Relaxed point defects in SrGa4O7 (C2/c)

Each is one defect in a periodic cell, named by the atoms that it adds and removes. Nearby atoms may have rearranged, and its site needn't be the most stable one. Unless it was free, the lattice is the bulk crystal's, which may come from another functional.

One interstitial Ag atom (AgGa32O56Sr8, charge +1), loosely relaxed in r2SCAN:
97
Lattice="-1.5549 9.2149 5.4971 -1.5549 -9.2149 5.4971 11.9332 0 5.4912" pbc="T T T"
Ga 1.639 -0.728 1.741
O 3.418 -0.538 2.308
O 0.53 -0.464 3.142
O 0.598 2.33 3.543
Ga 0.532 -5.198 4.126
O -1.07 -4.309 4.144
Ga 3.874 -0.576 4.15
O 5.485 0.297 4.082
Ga 0.516 4.045 4.067
Ga 7.089 -0.57 4.212
O -1.071 4.958 4.162
Ga 0.896 0.793 4.464
O 3.794 -2.282 4.713
O 2.659 0.528 5.045
O 3.888 4.14 5.153
O 10.295 -0.381 5.256
O -0.237 -8.779 5.845
O -0.209 0.458 5.883
O 0.992 4.115 5.911
O 0.994 -5.162 5.955
O 7.441 -0.689 6.079
O -0.144 -2.352 6.29
O 6.679 2.179 6.29
O -0.155 6.86 6.347
Ga 2.76 -5.432 6.527
Ga 2.737 3.822 6.553
Ga 9.221 -0.852 6.659
Ga -0.225 -4.06 6.848
Sr 4.987 -2.869 6.803
Sr 5.035 6.314 6.836
O -1.837 -4.931 6.939
O 4.723 -0.313 6.877
Ga 3.118 0.576 6.867
Sr 11.359 1.745 6.917
O -1.885 4.256 6.865
Ga -0.274 5.093 6.878
Ga 6.331 0.548 6.974
Ga 7.119 -5.474 7.087
Ga 7.152 3.743 7.09
Ga 0.147 -0.805 7.196
O 3.076 -6.966 7.447
O 9.732 -2.411 7.454
O 3.045 2.28 7.456
O 8.893 -5.277 7.659
O 8.925 3.933 7.674
O 1.902 -0.504 7.801
O 3.044 5.126 7.842
O 3.127 -4.182 7.86
O 9.531 0.386 7.999
O 6.057 -5.016 8.5
O 6.045 4.225 8.471
O -0.95 -0.534 8.649
O 0.233 -4.094 8.691
O 0.191 5.098 8.692
O 6.692 0.659 8.833
O 5.871 -2.211 9.037
O -0.945 2.309 9.045
O 5.888 7.01 9.04
Ga 2.013 -3.912 9.257
Ga 1.945 5.389 9.296
Ga 8.468 0.851 9.409
Ga 9.259 -5.173 9.514
Ga 9.275 4.055 9.54
Sr 4.226 -6.38 9.568
Ga 2.376 -0.511 9.61
Sr 4.21 2.87 9.574
Sr 10.6 -1.76 9.689
Ga 5.571 -0.569 9.714
O 3.983 0.333 9.657
Ga 6.37 -3.773 9.833
Ga 6.352 5.442 9.836
Ga -0.641 0.766 9.944
O 2.256 -2.28 10.14
O 8.91 -6.801 10.201
O 8.939 2.416 10.207
O 8.149 -3.939 10.416
O 8.127 5.277 10.41
O 1.105 0.455 10.584
O 2.301 4.118 10.6
O 8.77 -0.38 10.761
Ag 0.263 -2.308 10.975
O 5.292 -4.24 11.236
O 5.263 4.97 11.229
O 5.907 -0.691 11.579
O 5.103 2.174 11.783
Ga 7.683 -0.852 12.155
Ga 8.499 -4.054 12.28
Ga 8.462 5.161 12.273
O 3.175 -0.374 12.361
Ga 1.583 0.53 12.427
Ga 4.76 0.534 12.449
Sr 9.824 1.718 12.42
O 8.156 -2.418 12.951
O 7.988 0.363 13.522
O 5.104 0.662 14.318
Ga 6.878 0.85 14.899
Sr 8.99 -1.721 15.159

One interstitial Ag atom (AgGa32O56Sr8, charge -1), loosely relaxed in r2SCAN:
97
Lattice="-1.5549 9.2149 5.4971 -1.5549 -9.2149 5.4971 11.9332 0 5.4912" pbc="T T T"
Sr -0.125 1.776 1.352
Ga 2.028 -0.835 1.589
O 0.941 -0.348 2.974
O 1.333 -3.853 3.255
O 1.098 2.509 3.448
O 5.753 0.346 3.93
Ga 4.176 -0.574 4.037
Sr -0.923 -1.654 4.09
Ga 7.345 -0.553 4.061
Ga 0.257 -5.088 4.175
Ga 0.009 3.828 4.153
Ga 1.309 0.913 4.287
O 3.688 -2.194 4.655
O 3.086 0.711 4.884
O 3.4 -4.932 5.276
O 3.457 4.27 5.331
O 0.294 0.387 5.725
O 6.404 -4.141 5.877
O 7.825 -0.47 5.858
O 0.572 -5.266 6.083
O 0.531 3.807 6.076
O -0.083 -2.411 6.338
O 0.032 6.823 6.283
O 6.496 2.232 6.397
Ga 9.541 -0.709 6.573
Ga 2.304 3.723 6.648
Ga 2.338 -5.457 6.686
O 4.946 -0.369 6.673
Ga -0.607 5.187 6.709
Ga 3.361 0.549 6.764
Sr -1.556 1.781 6.788
Sr 4.456 -2.885 6.924
Ga 6.571 0.484 6.877
Sr 4.515 6.278 6.922
Ga -0.516 -4.033 7.044
Ga 0.502 -0.854 7.08
Ga 6.774 -5.361 7.22
Ga 6.828 3.79 7.289
O 2.988 -7.001 7.422
O 2.886 2.159 7.427
O 9.843 -2.266 7.477
O 2.291 -0.737 7.658
O 2.262 8.538 7.651
O 8.496 -5.005 7.854
O 9.894 0.557 7.864
O 8.534 4.271 7.92
O 2.663 4.903 8.042
O 2.624 -4.248 8.06
O -0.565 -0.287 8.459
O 5.65 -5.178 8.646
O 7.152 0.167 8.601
O 5.637 4.12 8.664
O -0.272 -3.915 8.91
O 5.678 6.934 9.038
O 5.566 -2.371 9.099
O -0.811 2.484 9.076
Ga 8.906 1.103 9.342
Ga 1.503 -3.77 9.45
Ga 1.531 5.478 9.369
Sr -2.418 -1.684 9.548
Ga 2.615 -0.588 9.545
O 4.221 0.311 9.5
Ga 5.81 -0.639 9.568
Ga 9 -5.136 9.659
Sr 3.657 2.886 9.664
Ga 9.074 4.007 9.749
Sr 3.707 -6.367 9.753
O 10.576 -4.224 9.797
Ga -0.286 0.919 9.838
O 10.327 2.576 9.806
Ga 5.969 -3.908 9.979
O 10.605 5.132 10.021
Ga 6.011 5.402 9.969
O 9.044 -6.852 10.207
O 2.09 -2.188 10.198
O 1.514 0.724 10.391
Ag 7.082 2.371 10.495
O 7.728 -4.132 10.603
O 7.765 5.178 10.602
O 9.136 8.772 10.646
O 9.278 -0.197 10.695
O -1.358 0.412 11.234
O 4.873 -4.223 11.411
O 6.306 -0.501 11.395
O 5.116 2.273 11.742
Ga 8.088 -0.656 12.014
O 3.423 -0.335 12.209
Ga 5.032 0.516 12.307
Ga 1.829 0.572 12.286
Ga 8.223 -3.988 12.416
Ga 8.209 5.237 12.423
O 9.8 -4.916 12.645
O 9.765 4.279 12.561
O 8.405 -2.247 12.856
O 8.379 0.547 13.4
O 5.501 0.469 14.122
Ga 7.232 0.795 14.807

One interstitial Ag atom (AgGa32O56Sr8, atomic moments summing to 0.6 μB), loosely relaxed in r2SCAN:
97
Lattice="-1.5549 9.2149 5.4971 -1.5549 -9.2149 5.4971 11.9332 0 5.4912" pbc="T T T"
Ag -0.387 -1.922 1.378
Sr -0.389 1.695 1.376
Ga 1.995 -0.778 1.605
O 3.681 -0.538 2.263
O 0.767 -0.478 2.993
O 0.6 2.347 3.517
Ga 4.013 -0.497 4.14
Ga 7.147 -0.502 4.123
O 5.583 0.43 4.065
O -1.135 4.959 4.135
Ga 0.437 -5.119 4.15
Ga 0.442 4.024 4.161
Ga 1.016 0.786 4.352
O 3.795 -2.192 4.705
O 2.763 0.626 4.981
O 3.736 -4.983 5.193
O 10.379 -0.48 5.243
O 3.734 4.225 5.199
O -0.115 0.36 5.732
O 0.862 -5.17 5.993
O 7.467 -0.548 5.989
O 0.863 3.932 6.001
O 0.162 6.799 6.22
O -0.201 -2.386 6.344
O 6.588 2.294 6.278
Ga 2.627 -5.361 6.597
Ga 9.162 -0.785 6.637
Ga 2.636 3.817 6.604
O 4.765 -0.292 6.758
Ga 3.175 0.593 6.83
O -1.937 -4.972 6.862
Ga -0.34 -4.084 6.931
Sr 4.821 -2.851 6.862
Ga 6.329 0.631 6.905
Sr -1.944 1.709 6.874
O -1.934 4.273 6.863
Ga -0.285 5.11 6.887
Sr 4.799 6.365 6.864
Ga 6.988 -5.398 7.119
Ga 0.274 -0.813 7.12
Ga 6.996 3.849 7.126
O 3.028 -6.911 7.452
O 9.438 -2.422 7.518
O 3.026 2.265 7.464
O 8.758 -5.288 7.729
O 2.014 -0.568 7.726
O 8.758 4.037 7.737
O 2.926 -4.109 7.934
O 2.94 5.074 7.931
O 9.638 0.415 7.964
O 5.889 -4.982 8.522
O -0.802 -0.355 8.522
O 5.888 4.237 8.529
O 6.772 0.651 8.746
O 0.09 5.208 8.738
O 0.071 -4.036 8.769
O 5.847 -2.181 9.023
O -0.936 2.413 9.028
O 5.819 7.029 9.028
Ga 1.847 5.469 9.346
Ga 1.83 -3.754 9.358
Ga 8.53 0.879 9.358
Sr -2.584 -1.711 9.459
Sr 4.034 -6.251 9.61
Ga 9.178 -5.193 9.573
O 10.754 -4.258 9.585
Ga 2.422 -0.519 9.578
O 4.025 0.356 9.563
Sr 4.034 2.931 9.612
Ga 9.184 4.095 9.582
Ga 5.622 -0.518 9.672
Sr 10.629 -1.711 9.779
Ga 6.237 -3.748 9.862
Ga -0.486 0.876 9.877
Ga 6.223 5.47 9.876
O 8.999 -6.867 10.22
O 2.208 -2.191 10.206
O 8.984 2.414 10.207
O 7.994 -4.031 10.456
O 1.266 0.646 10.495
O 7.977 5.213 10.49
O 8.836 -0.357 10.709
O 5.14 -4.118 11.283
O -1.6 0.414 11.268
O 5.126 5.069 11.287
O 6.023 -0.57 11.516
O 5.034 2.261 11.766
Ga 7.769 -0.816 12.117
Ga 8.399 -4.085 12.298
Ga 1.719 0.63 12.345
Ga 8.349 5.11 12.343
O 3.286 -0.296 12.356
Ga 4.868 0.598 12.42
O 8.246 -2.389 12.891
O 8.152 0.361 13.5
O 5.272 0.628 14.262
Ga 7.027 0.789 14.883

One interstitial Ag atom (AgGa32O56Sr8, charge +2, atomic moments summing to 0.9 μB), loosely relaxed in r2SCAN:
97
Lattice="-1.5549 9.2149 5.4971 -1.5549 -9.2149 5.4971 11.9332 0 5.4912" pbc="T T T"
Ag -0.381 -2.131 1.383
Ga 2.002 -0.678 1.548
O 3.675 -0.523 2.224
O 0.686 -0.505 2.864
O 0.604 2.303 3.51
Ga 4.021 -0.522 4.092
O 5.578 0.42 4.115
Ga 0.413 3.987 4.124
O -1.139 4.956 4.091
Ga 0.45 -5.082 4.18
Ga 7.131 -0.521 4.161
Ga 0.984 0.717 4.306
O 3.867 -2.208 4.691
O 2.727 0.534 4.943
O 3.763 -5.015 5.192
O 3.725 4.21 5.168
O 10.473 -0.498 5.371
O -0.144 0.292 5.673
O 0.877 -5.168 6.004
O 7.481 -0.53 6.025
O 0.85 3.906 5.982
O 6.59 2.302 6.277
O 0.042 6.861 6.262
O -0.257 -2.399 6.377
Ga 2.649 -5.352 6.606
Ga 2.657 3.776 6.572
Ga 9.16 -0.686 6.684
O 4.778 -0.295 6.844
Ga 3.175 0.561 6.791
Sr 4.773 6.382 6.845
O -1.939 -5.001 6.858
Ga -0.344 -4.107 6.938
Sr 4.847 -2.827 6.885
Ga 6.32 0.655 6.929
Sr 11.541 1.677 6.861
O -1.939 4.735 6.858
Ga -0.111 5.115 6.954
Ga 0.3 -0.826 7.092
Ga 6.965 3.862 7.119
Ga 6.957 -5.442 7.153
O 3.023 2.232 7.434
O 3.031 -6.907 7.457
O 9.566 -2.359 7.467
O 8.767 -5.314 7.735
O 2.023 -0.588 7.71
O 8.739 4.041 7.716
O 2.93 -4.091 7.93
O 2.872 5.08 7.864
O 9.643 0.438 8.042
O -0.788 -0.268 8.457
O 5.853 4.209 8.53
O 5.896 -4.995 8.558
O 0.042 -4.045 8.782
O 6.775 0.683 8.774
O 0.113 5.259 8.783
O 5.938 -2.175 9.022
O -0.925 2.483 8.964
O 5.742 7.015 9.042
Ga 1.815 -3.757 9.342
Sr -2.497 -1.723 9.396
Ga 8.512 0.948 9.406
Ga 1.898 5.448 9.368
Ga 9.163 4.138 9.54
Sr 4.035 -6.261 9.614
Ga 9.198 -5.225 9.595
O 10.752 -4.264 9.623
Ga 2.418 -0.53 9.57
O 4.027 0.317 9.592
Sr 4.033 2.839 9.614
Ga 5.636 -0.524 9.675
Sr 10.527 -1.733 9.838
Ga -0.455 0.942 9.823
Ga 6.249 -3.747 9.88
Ga 6.161 5.455 9.853
O 8.989 -6.903 10.218
O 2.129 -2.189 10.207
O 8.977 2.491 10.26
O 8.024 -4.028 10.435
O 7.948 5.27 10.43
O 1.277 0.674 10.468
O 8.83 -0.261 10.776
O -1.595 0.445 11.186
O 5.137 -4.091 11.292
O 5.191 5.073 11.354
O 6.019 -0.591 11.531
O 5.031 2.224 11.8
Ga 7.745 -0.824 12.14
Ga 8.399 -4.103 12.283
Ga 1.735 0.654 12.321
Ga 8.165 5.114 12.259
O 3.275 -0.298 12.364
Sr 9.988 1.649 12.36
Ga 4.873 0.559 12.458
O 8.299 -2.398 12.851
O 8.183 0.294 13.558
O 5.314 0.54 14.302
Ga 7.059 0.721 14.927

One interstitial Ag atom (AgGa32O56Sr8, charge +3), loosely relaxed in r2SCAN:
97
Lattice="-1.5549 9.2149 5.4971 -1.5549 -9.2149 5.4971 11.9332 0 5.4912" pbc="T T T"
Ga 1.519 -0.581 1.865
O 3.199 -0.445 2.592
O 0.294 -0.37 3.18
O 0.395 2.393 3.725
Ga 0.522 4.19 3.671
O 5.381 0.196 3.808
Ga 0.687 -5.247 3.94
Ga 7.009 -0.606 4.225
O -0.932 -4.425 4.425
Ga 3.763 -0.561 4.474
O -0.992 4.937 4.47
Ga 0.705 0.815 4.588
O 3.854 -2.343 4.732
O 4.084 4.077 5.072
O 2.409 0.464 5.245
O 10.04 -0.349 5.3
Ag 1.814 6.901 5.507
O 1.378 4.811 5.639
O 1.214 -5.094 5.767
O -0.46 -8.707 5.936
O -0.421 0.477 5.997
O 7.227 -0.77 6.098
O 6.759 2.137 6.247
O -0.225 -2.286 6.277
O -0.025 7.001 6.333
Ga 2.918 -5.442 6.425
Ga -0.138 -4.067 6.536
Ga 2.935 3.936 6.497
O 4.56 -0.201 6.584
Ga -0.242 5.12 6.635
Sr 5.151 -2.92 6.743
Ga 9.022 -0.884 6.718
Sr 5.291 6.298 6.774
Ga 6.191 0.577 6.96
Sr 11.128 1.74 7.046
Ga 7.306 3.683 7.049
Ga 2.939 0.618 7.07
O -1.821 4.334 7.076
O -1.754 -4.825 7.204
O 3.236 -7.02 7.285
Ga 0 -0.794 7.3
O 9.637 -2.433 7.477
O 2.997 2.398 7.452
O 9.093 3.855 7.69
O 3.332 -4.257 7.831
O 3.245 5.25 7.769
O 1.686 -0.365 8.06
O 9.306 0.354 8.054
O 0.426 -4.178 8.419
O 6.209 4.254 8.405
O 0.385 4.951 8.447
O 6.254 -4.984 8.454
O -1.175 -0.663 8.736
O 6.469 -8.485 8.817
O 6.5 0.736 8.83
O 5.924 -2.196 9.026
O 5.981 7.039 9.012
Ga 2.107 -4.044 9.145
O -0.926 2.189 9.057
Ga 2.071 5.379 9.206
O 3.893 0.253 9.433
Ga 8.255 -8.313 9.457
Sr 4.432 -6.368 9.459
Ga 9.372 -5.205 9.542
Ga 8.284 0.897 9.461
Sr 4.377 2.872 9.51
Ga 9.353 4.034 9.568
Ga 5.509 -0.59 9.735
Ga 6.539 -3.743 9.787
Sr 10.409 -1.71 9.76
Ga 6.485 5.462 9.782
Ga 2.312 -0.532 9.872
Ga -0.863 0.65 10.009
O 2.098 -2.413 10.177
O 8.805 -6.766 10.256
O 8.812 2.456 10.252
O 8.335 -3.861 10.406
O 8.274 5.362 10.391
O 2.49 4.11 10.511
O 8.54 -0.347 10.805
O 0.693 -0.226 10.869
O 5.52 -4.281 11.205
O 5.465 4.928 11.198
O 5.73 -0.776 11.61
O 5.195 2.127 11.752
O 3.063 -0.35 12.039
Ga 7.519 -0.878 12.221
Ga 8.55 -4.025 12.279
Ga 8.494 5.177 12.265
Ga 4.652 0.551 12.437
Sr 9.626 1.714 12.495
Ga 5.72 3.686 12.544
Ga 1.551 0.399 12.839
O 8.022 -2.456 12.991
O 7.505 3.85 13.171
O 7.795 0.329 13.597
Sr 8.715 -1.712 15.228

One interstitial He atom (Ga16HeO28Sr4), relaxed in r2SCAN with the lattice free:
49
Lattice="-8.3036 -4.571 5.5191 -3.1405 0.0233 11.0081 -16.647 0.0816 11.0464" pbc="T T T"
O -3.061 -0.405 5.228
O -5.922 -0.5 6.038
Ga -4.168 -0.803 6.63
Sr -8.707 -2.862 6.911
O -8.733 -0.306 6.901
O -11.511 -0.54 7.758
O -10.566 -4.189 7.978
O -7.665 -2.181 9.077
Ga -11.651 -3.759 9.38
Ga -11.067 -0.513 9.59
Ga -7.899 -0.509 9.698
O -11.087 -2.216 10.15
O -4.645 -0.419 10.718
O -7.506 -0.535 11.544
He -12.992 -2.57 11.595
O -15.404 -2.276 11.886
Ga -5.745 -0.812 12.122
Ga -18.624 -3.982 12.366
Sr -10.235 -2.856 12.403
O -10.29 -0.282 12.417
Ga -15.453 -3.977 12.467
Ga -14.879 -0.73 12.683
O -18.86 -2.315 12.995
O -13.107 -0.528 13.269
O -12.12 -4.178 13.519
O -15.966 -0.312 14.089
O -15.006 -3.955 14.3
O -9.231 -2.181 14.592
Ga -13.247 -3.751 14.898
Ga -12.671 -0.509 15.108
O -17.788 -4.181 15.165
Sr -17.827 -1.629 15.163
Ga -9.464 -0.501 15.2
Ga -22.354 -3.702 15.444
O -12.835 -2.19 15.725
O -20.602 -4.011 16.035
O -23.467 -4.073 16.847
O -16.831 -2.29 17.35
Ga -20.198 -3.985 17.879
Ga -16.996 -3.969 17.972
Ga -16.411 -0.733 18.182
O -20.418 -2.302 18.475
O -17.52 -0.33 19.582
O -16.568 -3.933 19.817
O -19.373 -4.206 20.663
Sr -19.425 -1.625 20.662
Ga -23.923 -3.664 20.953
O -22.162 -3.939 21.53
O -25.019 -4.064 22.362

One O vacancy (Ga32O55Sr8, charge +2), relaxed in HSE06:
95
Lattice="-1.5549 9.2149 5.4971 -1.5549 -9.2149 5.4971 11.9332 0 5.4912" pbc="T T T"
Sr -0.377 1.538 1.369
Ga 1.808 -0.865 1.617
O 3.56 -0.614 2.219
O 0.706 -0.405 3.008
O 0.67 2.412 3.451
O -1.12 4.88 4.028
Sr -1.161 -1.768 4.144
Ga 3.952 -0.6 4.06
O 5.584 0.208 4.115
Ga 0.364 -5.199 4.157
Ga 7.217 -0.598 4.17
Ga 0.484 4.053 4.161
Ga 1.051 0.847 4.324
O 3.698 -2.26 4.682
O 2.811 0.607 4.938
O 3.717 -5.046 5.164
O 10.472 -0.409 5.224
O 3.854 4.188 5.22
O -0.039 0.511 5.751
O 0.826 -5.283 5.999
O 7.616 -0.599 6.008
O 0.903 4.043 5.988
O 0.053 -2.308 6.272
O 6.552 2.193 6.302
O -0.166 6.797 6.289
Ga 2.627 -5.578 6.488
Ga 9.364 -0.862 6.614
Ga 2.656 3.812 6.602
Sr 4.721 -2.855 6.812
O 4.798 -0.333 6.839
Ga 3.225 0.582 6.786
Ga 6.414 0.488 6.921
Sr -1.933 1.728 6.868
Ga -0.34 5.126 6.916
Sr 4.857 6.361 6.931
Ga 0.611 -3.783 7.05
Ga 6.927 -5.398 7.139
Ga 0.288 -0.693 7.093
Ga 6.955 3.643 7.252
O 3.036 -7.029 7.433
O 9.771 -2.416 7.444
O 3.082 2.258 7.402
O 2.479 -4.04 7.682
O 2.032 -0.519 7.723
O 8.754 3.939 7.743
O 8.678 -5.164 7.755
O 2.926 5.068 7.922
O 9.688 0.358 7.965
O 5.726 -5.03 8.522
O -0.852 -0.42 8.486
O 5.863 4.165 8.577
O 6.846 0.519 8.747
O 0.103 -3.946 8.838
O 0.036 5.135 8.763
O 5.624 -2.224 9.056
O -0.931 2.35 9.054
O 5.897 6.95 9.054
Ga 1.796 5.401 9.317
Ga 8.602 0.774 9.369
Ga 1.871 -3.771 9.475
Sr 4.008 -6.564 9.618
Ga 9.104 -5.161 9.58
Sr -2.705 -1.768 9.588
Ga 2.458 -0.53 9.552
O 4.03 0.373 9.613
Sr 4.011 2.871 9.619
Ga 9.223 4.014 9.58
O 10.708 -4.334 9.716
Ga 5.603 -0.528 9.674
Ga 6.157 -3.775 9.764
Ga -0.538 0.778 9.857
Ga 6.232 5.398 9.922
O 2.414 -2.223 10.179
O 8.986 2.345 10.178
O 8.938 -6.808 10.281
O 7.922 -3.957 10.402
O 1.22 0.528 10.476
O 7.992 5.123 10.476
O 8.92 -0.425 10.74
O -1.62 0.355 11.261
O 5.1 5.073 11.318
O 6.036 -0.504 11.499
O 5.548 -4.031 11.559
O 4.952 2.263 11.831
Ga 7.777 -0.691 12.133
Ga 7.418 -3.778 12.189
Ga 1.645 0.486 12.304
Ga 8.372 5.124 12.321
O 3.262 -0.334 12.387
Ga 4.835 0.583 12.439
O 9.983 4.266 12.369
O 7.996 -2.307 12.96
O 8.11 0.509 13.478
O 5.257 0.594 14.283
Ga 7.013 0.842 14.902

One O vacancy (Ga32O55Sr8, charge +1, atomic moments summing to 0.6 μB), loosely relaxed in HSE06:
95
Lattice="-1.5549 9.2149 5.4971 -1.5549 -9.2149 5.4971 11.9332 0 5.4912" pbc="T T T"
Sr -0.387 1.508 1.374
Ga 1.845 -0.851 1.611
O 3.577 -0.578 2.22
O 0.71 -0.408 2.985
O 0.619 2.377 3.469
Ga 3.988 -0.566 4.067
O 5.579 0.314 4.119
Ga 0.451 4.041 4.129
Ga 0.444 -5.193 4.197
Ga 7.17 -0.565 4.171
Ga 1.044 0.825 4.332
O -1.174 -4.347 4.42
O 3.789 -2.243 4.678
O 2.784 0.569 4.952
O 3.645 4.174 5.128
O 3.687 -5.057 5.17
O 10.449 -0.409 5.253
O -0.058 0.467 5.746
O 0.831 -5.194 6.041
O 7.581 -0.575 6.017
O 0.819 4.036 5.962
O -0.119 -2.314 6.245
O 6.579 2.237 6.311
O -0.156 6.807 6.291
Ga 2.618 -5.42 6.606
Ga 9.313 -0.85 6.627
Ga 2.594 3.804 6.571
Ga -0.353 -3.983 6.817
Ga 3.205 0.579 6.794
Sr 4.818 -2.854 6.879
O 4.794 -0.306 6.861
Ga 6.391 0.562 6.923
Sr -1.941 1.722 6.871
O -1.944 4.307 6.872
Ga -0.329 5.148 6.943
Sr 4.78 6.361 6.859
Ga 0.268 -0.756 7.093
Ga 6.98 3.796 7.131
Ga 7.004 -5.41 7.165
O 3.018 -6.979 7.427
O 9.756 -2.407 7.444
O 3.006 2.254 7.408
O 2.008 -0.533 7.71
O 8.768 4.022 7.696
O 8.779 -5.177 7.774
O 2.926 -4.159 7.911
O 2.873 5.061 7.891
O 9.665 0.352 7.994
O -0.844 -0.407 8.496
O 5.953 -5.042 8.609
O 5.912 4.158 8.568
O 0.033 -4.036 8.664
O 6.814 0.561 8.763
O 0.053 5.158 8.775
O 5.839 -2.237 9.086
O -0.944 2.364 9.053
O 5.814 6.973 9.058
Ga 1.809 -3.787 9.304
O 10.773 4.867 9.316
Ga 8.557 0.797 9.378
Ga 1.832 5.414 9.35
Ga 2.426 -0.558 9.547
Ga 9.155 4.021 9.539
Sr 4.02 -6.335 9.617
Ga 9.148 -5.174 9.607
Sr -2.698 -1.687 9.627
Sr 10.748 -1.687 9.605
O 4.024 0.308 9.617
Sr 4.022 2.85 9.617
Ga 5.623 -0.558 9.685
Ga 6.234 -3.788 9.93
Ga -0.508 0.797 9.855
Ga 6.212 5.415 9.884
O 2.207 -2.236 10.148
O 8.992 2.364 10.181
O 8.983 -6.838 10.267
O 1.235 0.564 10.469
O 7.991 5.157 10.459
O 8.009 -4.038 10.57
O 8.894 -0.407 10.737
O -1.617 0.351 11.239
O 5.117 -4.158 11.324
O 5.171 5.063 11.343
O 6.041 -0.532 11.523
O 5.04 2.255 11.825
Ga 7.782 -0.755 12.139
Ga 1.657 0.562 12.31
Ga 8.373 5.148 12.291
Ga 8.398 -3.984 12.416
O 3.254 -0.305 12.372
Ga 4.843 0.58 12.438
O 8.168 -2.314 12.987
O 8.109 0.467 13.487
O 5.266 0.569 14.28
Ga 7.006 0.825 14.9

One O vacancy (Ga32O55Sr8), loosely relaxed in HSE06:
95
Lattice="-1.5549 9.2149 5.4971 -1.5549 -9.2149 5.4971 11.9332 0 5.4912" pbc="T T T"
Sr -0.388 1.564 1.373
Ga 1.829 -0.84 1.634
O 3.572 -0.575 2.239
O 0.7 -0.403 3.012
O 0.568 2.376 3.534
Ga 3.986 -0.554 4.083
O 5.578 0.332 4.12
O -1.144 4.896 4.068
Ga 0.419 -5.176 4.232
Ga 7.171 -0.553 4.156
Ga 0.461 4.042 4.22
Ga 1.02 0.817 4.369
O 3.798 -2.233 4.7
O 2.774 0.571 4.973
O 3.613 -5.046 5.223
O 10.457 -0.404 5.227
O 3.663 4.214 5.185
O -0.07 0.422 5.779
O 7.585 -0.573 6
O 0.695 -5.197 6.092
O 0.843 4.016 6.053
O -0.116 -2.38 6.284
O 6.649 2.253 6.279
O -0.152 6.812 6.319
Ga 2.491 -5.402 6.637
Ga 9.327 -0.84 6.605
Ga 2.616 3.808 6.624
Ga 3.2 0.566 6.815
Sr 4.81 6.337 6.845
Ga -0.634 -4.02 6.897
Sr 4.792 -2.878 6.892
O 4.807 -0.293 6.856
Ga 6.406 0.585 6.901
Sr -1.943 1.72 6.871
O -1.945 4.285 6.873
Ga -0.348 5.148 6.966
Ga 6.984 -5.406 7.113
Ga 0.253 -0.821 7.116
Ga 7.109 3.815 7.099
O 9.751 -2.403 7.418
O 3.047 2.246 7.429
O 2.95 -6.963 7.458
O 8.906 4.018 7.644
O 8.757 -5.2 7.684
O 2.004 -0.542 7.73
O 2.906 -4.181 7.959
O 9.664 0.373 7.959
O 2.931 5.022 7.982
O -0.845 -0.422 8.528
O 5.987 4.169 8.514
O 5.937 -5 8.551
O 0.013 -4.039 8.737
O 6.819 0.576 8.745
O 0.048 5.179 8.803
O 5.804 6.983 9.036
O 5.839 -2.223 9.059
O -0.933 2.377 9.069
Ga 1.769 -3.772 9.329
Ga 8.569 0.804 9.362
Ga 1.815 5.418 9.386
Ga 9.141 -5.173 9.516
Ga 9.181 4.039 9.503
Sr 4.023 -6.284 9.617
Sr -2.717 -1.74 9.618
Sr 10.763 -1.739 9.614
Ga 2.419 -0.544 9.571
O 4.023 0.318 9.616
Sr 4.022 2.908 9.616
O 10.744 -4.318 9.672
Ga 5.628 -0.543 9.662
Ga 6.231 5.418 9.847
Ga 6.276 -3.771 9.904
Ga -0.522 0.804 9.87
O 9.035 -6.839 10.201
O 2.208 -2.224 10.174
O 8.981 2.377 10.163
O 7.998 5.177 10.431
O 8.032 -4.04 10.496
O 1.228 0.576 10.487
O 8.892 -0.422 10.705
O 5.139 -4.179 11.275
O -1.617 0.373 11.273
O 5.115 5.023 11.251
O 6.044 -0.541 11.503
O 4.998 2.247 11.803
Ga 7.794 -0.821 12.117
Ga 8.679 -4.02 12.335
Ga 1.64 0.585 12.332
Ga 8.392 5.148 12.267
O 3.24 -0.292 12.377
Ga 4.847 0.568 12.417
O 8.164 -2.38 12.948
O 8.118 0.422 13.454
O 5.273 0.572 14.26
Ga 7.028 0.816 14.864
